Relaxed structures from a DFT study of the aqueous cleavage of the Si-Ge bond of Si(GeH3)(OH)2-GeH3 (a cluster model of SiGe) by HCl; 3 further explicit waters, its parts already together

They can include metastable forms and fragments. Learned potentials proposed many of the starting structures.

The reactants' complex (1 Cl, 2 Ge, 15 H, 5 O and 1 Si atoms, singlet), relaxed in B3LYP-D4 in a continuum of water:
24
pbc="F F F"
O -0.198 -0.479 -1.526
Si -0.307 -1.34 -0.078
O -1.251 -0.422 0.901
Ge 1.897 -1.67 0.816
Ge -1.465 -3.398 -0.474
Cl -0.196 1.976 2.502
O -1.775 3.046 0.004
O 1.898 2.427 0.232
O 0.066 2.127 -1.514
H 0.252 -0.894 -2.281
H -0.87 0.334 1.419
H 1.823 -2.266 2.237
H 2.681 -2.66 -0.073
H 2.709 -0.36 0.887
H -1.505 -4.248 0.813
H -2.916 -3.137 -0.933
H -0.749 -4.217 -1.568
H -1.392 2.769 0.873
H -0.74 2.491 -0.981
H -2.621 2.576 -0.062
H 2.511 1.674 0.226
H 1.336 2.289 1.036
H 0.871 2.256 -0.875
H -0.061 1.127 -1.582

The products' complex (1 Cl, 2 Ge, 15 H, 5 O and 1 Si atoms, singlet), relaxed in B3LYP-D4 in a continuum of water:
24
pbc="F F F"
O -0.759 -2.505 0.157
Si -1.18 -0.946 -0.067
O -0.599 0.069 1.063
Ge -3.548 -0.788 -0.19
Ge -0.873 3.478 -0.161
Cl -0.354 -0.344 -1.924
O 1.811 -3.11 0.469
O 1.9 0.929 1.006
O 3.125 -0.931 -0.632
H 4.095 -0.961 -0.628
H 2.39 0.325 0.4
H -3.959 0.647 -0.565
H -4.082 -1.757 -1.262
H -4.18 -1.152 1.167
H -0.815 3.334 1.369
H -1.105 4.957 -0.524
H 0.46 3.012 -0.772
H -2.024 2.627 -0.72
H 2.33 -2.36 0.094
H 0.207 -2.744 0.283
H 1.881 1.785 0.548
H 0.352 0.391 1.044
H 2.88 -0.823 -1.566
H 2.047 -3.134 1.41

An intermediate (1 Cl, 2 Ge, 15 H, 5 O and 1 Si atoms, singlet), relaxed in B3LYP-D4 in a continuum of water:
24
pbc="F F F"
O -1.106 -0.843 0.311
Si -1.584 0.69 -0.059
O -0.61 1.803 0.619
Ge -3.815 1.083 0.658
Ge 1.404 -2.193 -1.908
Cl -1.445 0.858 -2.149
O 1.992 2.012 -0.166
O 0.893 -1.136 2.229
O 2.632 -0.475 0.459
H -0.724 -1.432 -0.379
H 0.337 1.896 0.342
H -4.238 2.514 0.281
H -3.911 0.909 2.185
H -4.754 0.076 -0.029
H -0.148 -2.449 -1.584
H 1.162 -1.688 -3.394
H 1.727 -3.705 -2.269
H 0.081 -1.045 1.679
H 2.075 2.201 -1.116
H 2.446 0.485 0.214
H 1.98 -0.715 1.22
H 0.791 -0.496 2.951
H 2.309 -1.057 -0.375
H 2.506 2.705 0.281

A reactant or product on its own (1 Cl, 1 Ge, 5 H, 2 O and 1 Si atoms, singlet), relaxed in B3LYP-D4 in a continuum of water:
10
pbc="F F F"
O 0.361 1.515 -1.247
Si 0.485 0.522 0.046
O 1.978 -0.16 -0.004
Cl 0.39 1.669 1.807
Ge -1.336 -1.009 0.019
H 1.021 2.21 -1.402
H 2.272 -0.727 0.726
H -2.66 -0.238 0.156
H -1.327 -1.799 -1.302
H -1.183 -1.982 1.201
